Relaxed structures: I4/m Hf5Te4(110) on P-6m2 InSe(0001)

4 cells of Hf5Te4(110) on 8 of InSe(0001), with [1-11] along [11-20]; the film is strained by +3.7% and −4.8% in the plane and +0.9% along its normal. The learned potential PET-MAD placed the film on the substrate, for up to three pairs of terminations. DFT then relaxed up to 6 Å on each side of the interface, with the rest of the substrate held and the rest of the film rigid, and the same atoms of each slab alone.

The interface (40 Hf, 64 In, 64 Se and 32 Te atoms), relaxed in r2SCAN+rVV10:
200
Lattice="-8.0519 0 0 4.026 -13.9464 0 0 0 60.48" pbc="T T F"
Se -4.021 -13.94 7.174
Se 0.005 -13.94 7.174
Se -2.008 -10.453 7.174
Se 2.018 -10.453 7.174
Se -4.021 -6.966 7.174
Se 0.005 -6.966 7.174
Se -6.034 -3.48 7.174
Se -2.008 -3.48 7.174
In -4.021 -11.616 8.446
In 0.005 -11.616 8.446
In -2.008 -8.129 8.446
In 2.018 -8.129 8.446
In -4.021 -4.643 8.446
In 0.005 -4.643 8.446
In -6.034 -1.156 8.446
In -2.008 -1.156 8.446
In -4.026 -11.622 11.235
In 0 -11.622 11.235
In -2.013 -8.135 11.235
In 2.013 -8.135 11.235
In -4.026 -4.649 11.235
In 0 -4.649 11.235
In -6.039 -1.162 11.235
In -2.013 -1.162 11.235
Se -2.013 -10.46 12.503
Se 2.013 -10.46 12.503
Se -4.026 -6.973 12.503
Se 0 -6.973 12.503
Se -6.039 -3.487 12.503
Se -2.013 -3.487 12.503
Se -4.026 0 12.503
Se 0 0 12.503
Se -2.013 -12.784 15.624
Se 2.013 -12.784 15.624
Se -4.026 -9.298 15.624
Se 0 -9.298 15.624
Se -6.039 -5.811 15.624
Se -2.013 -5.811 15.624
Se -4.026 -2.324 15.624
Se 0 -2.324 15.624
In -2.013 -10.46 16.893
In 2.013 -10.46 16.893
In -4.026 -6.973 16.893
In 0 -6.973 16.893
In -6.039 -3.487 16.893
In -2.013 -3.487 16.893
In -4.026 0 16.893
In 0 0 16.893
In -2.013 -10.46 19.68
In 2.013 -10.46 19.68
In -4.026 -6.973 19.68
In 0 -6.973 19.68
In -6.039 -3.487 19.68
In -2.013 -3.487 19.68
In -4.026 0 19.68
In 0 0 19.68
Se -2.013 -12.784 20.948
Se 2.013 -12.784 20.948
Se -4.026 -9.298 20.948
Se 0 -9.298 20.948
Se -6.039 -5.811 20.948
Se -2.013 -5.811 20.948
Se -4.026 -2.324 20.948
Se 0 -2.324 20.948
Se -2.013 -10.46 24.07
Se 2.013 -10.46 24.07
Se -4.026 -6.973 24.07
Se 0 -6.973 24.07
Se -6.039 -3.487 24.07
Se -2.013 -3.487 24.07
Se -4.026 0 24.07
Se 0 0 24.07
In -4.026 -11.622 25.338
In 0 -11.622 25.338
In -2.013 -8.135 25.338
In 2.013 -8.135 25.338
In -4.026 -4.649 25.338
In 0 -4.649 25.338
In -6.039 -1.162 25.338
In -2.013 -1.162 25.338
In -4.026 -11.622 28.126
In 0 -11.622 28.126
In -2.013 -8.135 28.126
In 2.013 -8.135 28.126
In -4.026 -4.649 28.126
In 0 -4.649 28.126
In -6.039 -1.162 28.126
In -2.013 -1.162 28.126
Se -2.013 -10.46 29.393
Se 2.013 -10.46 29.393
Se -4.026 -6.973 29.393
Se 0 -6.973 29.393
Se -6.039 -3.487 29.393
Se -2.013 -3.487 29.393
Se -4.026 0 29.393
Se 0 0 29.393
Se -2.013 -12.784 32.515
Se 2.013 -12.784 32.515
Se -4.026 -9.298 32.515
Se 0 -9.298 32.515
Se -6.039 -5.811 32.515
Se -2.013 -5.811 32.515
Se -4.026 -2.324 32.515
Se 0 -2.324 32.515
In 2.029 -10.458 33.749
In 0.005 -13.941 33.796
In -2.032 -10.46 33.788
In -4.044 -6.975 33.789
In 0.013 -6.964 33.756
In -6.044 -3.486 33.781
In -2.004 -3.482 33.785
In -8.044 -0.004 33.757
In 2.027 -10.509 36.515
In -0.062 -7.003 36.528
In -7.876 -0.056 36.529
In -2.246 -10.477 36.589
In -4.21 -7.075 36.593
In -5.994 -3.55 36.58
In -1.968 -3.527 36.59
In -3.904 -0.01 36.611
Se -0.082 -9.388 37.64
Se -2.135 -5.911 37.737
Se -3.993 -2.365 37.839
Se -1.921 -12.785 37.866
Se 2.25 -12.805 37.856
Se 0.094 -2.33 37.941
Se -6.176 -5.822 38
Se -4.277 -9.283 38.106
Te 0.668 -11.454 40.637
Te -2.319 -1.043 40.65
Te -0.268 -7.991 40.674
Te -1.258 -4.532 40.673
Hf 3.321 -12.66 40.776
Hf 2.412 -9.22 40.779
Hf 1.393 -5.734 40.796
Hf 0.331 -2.216 40.789
Te -4.079 -6.912 41.331
Te -5.131 -3.416 41.328
Te -2.137 -13.886 41.354
Te -3.081 -10.429 41.366
Hf 0.405 -13.411 42.714
Hf -0.583 -9.929 42.744
Hf -1.578 -6.448 42.75
Hf -2.601 -2.966 42.731
Hf 2.433 -11.053 43.167
Hf 1.454 -7.584 43.184
Hf 0.43 -4.079 43.191
Hf -0.602 -0.572 43.174
Hf -2.648 -12.177 43.63
Hf -3.649 -8.694 43.611
Hf -4.665 -5.208 43.602
Hf -5.681 -1.713 43.61
Te -3.106 -1.239 44.945
Te -0.081 -11.705 44.961
Te -1.088 -8.215 44.972
Te -2.098 -4.727 44.962
Hf 2.495 -12.912 45.645
Hf 1.488 -9.426 45.645
Hf 0.482 -5.939 45.645
Hf -0.525 -2.452 45.645
Te -3.871 -10.6 45.734
Te -4.877 -7.113 45.734
Te -5.884 -3.626 45.734
Te -6.89 -0.14 45.734
Te 1.173 -13.245 48.206
Te 0.166 -9.759 48.206
Te -0.84 -6.272 48.206
Te -1.847 -2.785 48.206
Hf 2.853 -10.929 48.297
Hf 1.847 -7.443 48.297
Hf 0.84 -3.956 48.297
Hf -0.166 -0.469 48.297
Te -2.625 -12.131 49.001
Te -3.632 -8.645 49.001
Te -4.638 -5.158 49.001
Te -5.645 -1.671 49.001
Hf -0.044 -11.681 50.339
Hf -1.05 -8.194 50.339
Hf -2.057 -4.707 50.339
Hf -3.063 -1.221 50.339
Hf 2.919 -12.792 50.703
Hf 1.913 -9.306 50.703
Hf 0.906 -5.819 50.703
Hf -0.1 -2.333 50.703
Hf -2.174 -13.9 51.253
Hf -3.18 -10.414 51.253
Hf -4.187 -6.927 51.253
Hf -5.193 -3.44 51.253
Te 0.342 -13.473 52.629
Te -0.665 -9.986 52.629
Te -1.671 -6.499 52.629
Te -2.678 -3.013 52.629
Hf 1.949 -11.171 52.921
Hf 0.942 -7.684 52.921
Hf -0.064 -4.198 52.921
Hf -1.07 -0.711 52.921
Te -3.493 -12.354 53.356
Te -4.499 -8.867 53.356
Te -5.506 -5.38 53.356
Te -6.512 -1.894 53.356

The strained slab of I4/m Hf5Te4(110) alone (40 Hf and 32 Te atoms), relaxed in r2SCAN+rVV10:
72
Lattice="-8.0519 0 0 4.026 -13.9464 0 0 0 25.92" pbc="T T F"
Te 0.737 -11.475 6.575
Te -0.269 -7.989 6.575
Te -1.276 -4.502 6.575
Te -2.282 -1.016 6.575
Hf 3.351 -12.669 6.978
Hf 2.344 -9.182 6.978
Hf 1.338 -5.696 6.978
Hf 0.331 -2.209 6.978
Te -2.088 -13.862 7.318
Te -3.094 -10.375 7.318
Te -4.101 -6.889 7.318
Te -5.107 -3.402 7.318
Hf 0.41 -13.405 8.688
Hf -0.597 -9.919 8.688
Hf -1.603 -6.432 8.688
Hf -2.61 -2.946 8.688
Hf 2.417 -11.044 9.217
Hf 1.411 -7.558 9.217
Hf 0.404 -4.071 9.217
Hf -0.602 -0.585 9.217
Hf -2.647 -12.164 9.601
Hf -3.653 -8.678 9.601
Hf -4.66 -5.191 9.601
Hf -5.666 -1.705 9.601
Te -0.095 -11.69 10.929
Te -1.102 -8.203 10.929
Te -2.108 -4.716 10.929
Te -3.115 -1.23 10.929
Hf 2.482 -12.902 11.639
Hf 1.475 -9.416 11.639
Hf 0.469 -5.929 11.639
Hf -0.538 -2.443 11.639
Te -3.884 -10.59 11.728
Te -4.891 -7.103 11.728
Te -5.897 -3.617 11.728
Te -6.904 -0.13 11.728
Te 1.16 -13.236 14.2
Te 0.153 -9.749 14.2
Te -0.853 -6.262 14.2
Te -1.86 -2.776 14.2
Hf 2.84 -10.919 14.29
Hf 1.834 -7.433 14.29
Hf 0.827 -3.946 14.29
Hf -0.179 -0.46 14.29
Te -2.638 -12.122 14.994
Te -3.645 -8.635 14.994
Te -4.651 -5.148 14.994
Te -5.658 -1.662 14.994
Hf -0.057 -11.671 16.332
Hf -1.063 -8.184 16.332
Hf -2.07 -4.698 16.332
Hf -3.076 -1.211 16.332
Hf 2.906 -12.783 16.697
Hf 1.9 -9.296 16.697
Hf 0.893 -5.809 16.697
Hf -0.113 -2.323 16.697
Hf -2.187 -13.89 17.246
Hf -3.193 -10.404 17.246
Hf -4.2 -6.917 17.246
Hf -5.206 -3.431 17.246
Te 0.328 -13.463 18.622
Te -0.678 -9.976 18.622
Te -1.685 -6.49 18.622
Te -2.691 -3.003 18.622
Hf 1.936 -11.161 18.914
Hf 0.929 -7.675 18.914
Hf -0.077 -4.188 18.914
Hf -1.084 -0.701 18.914
Te -3.506 -12.344 19.349
Te -4.513 -8.857 19.349
Te -5.519 -5.371 19.349
Te -6.526 -1.884 19.349
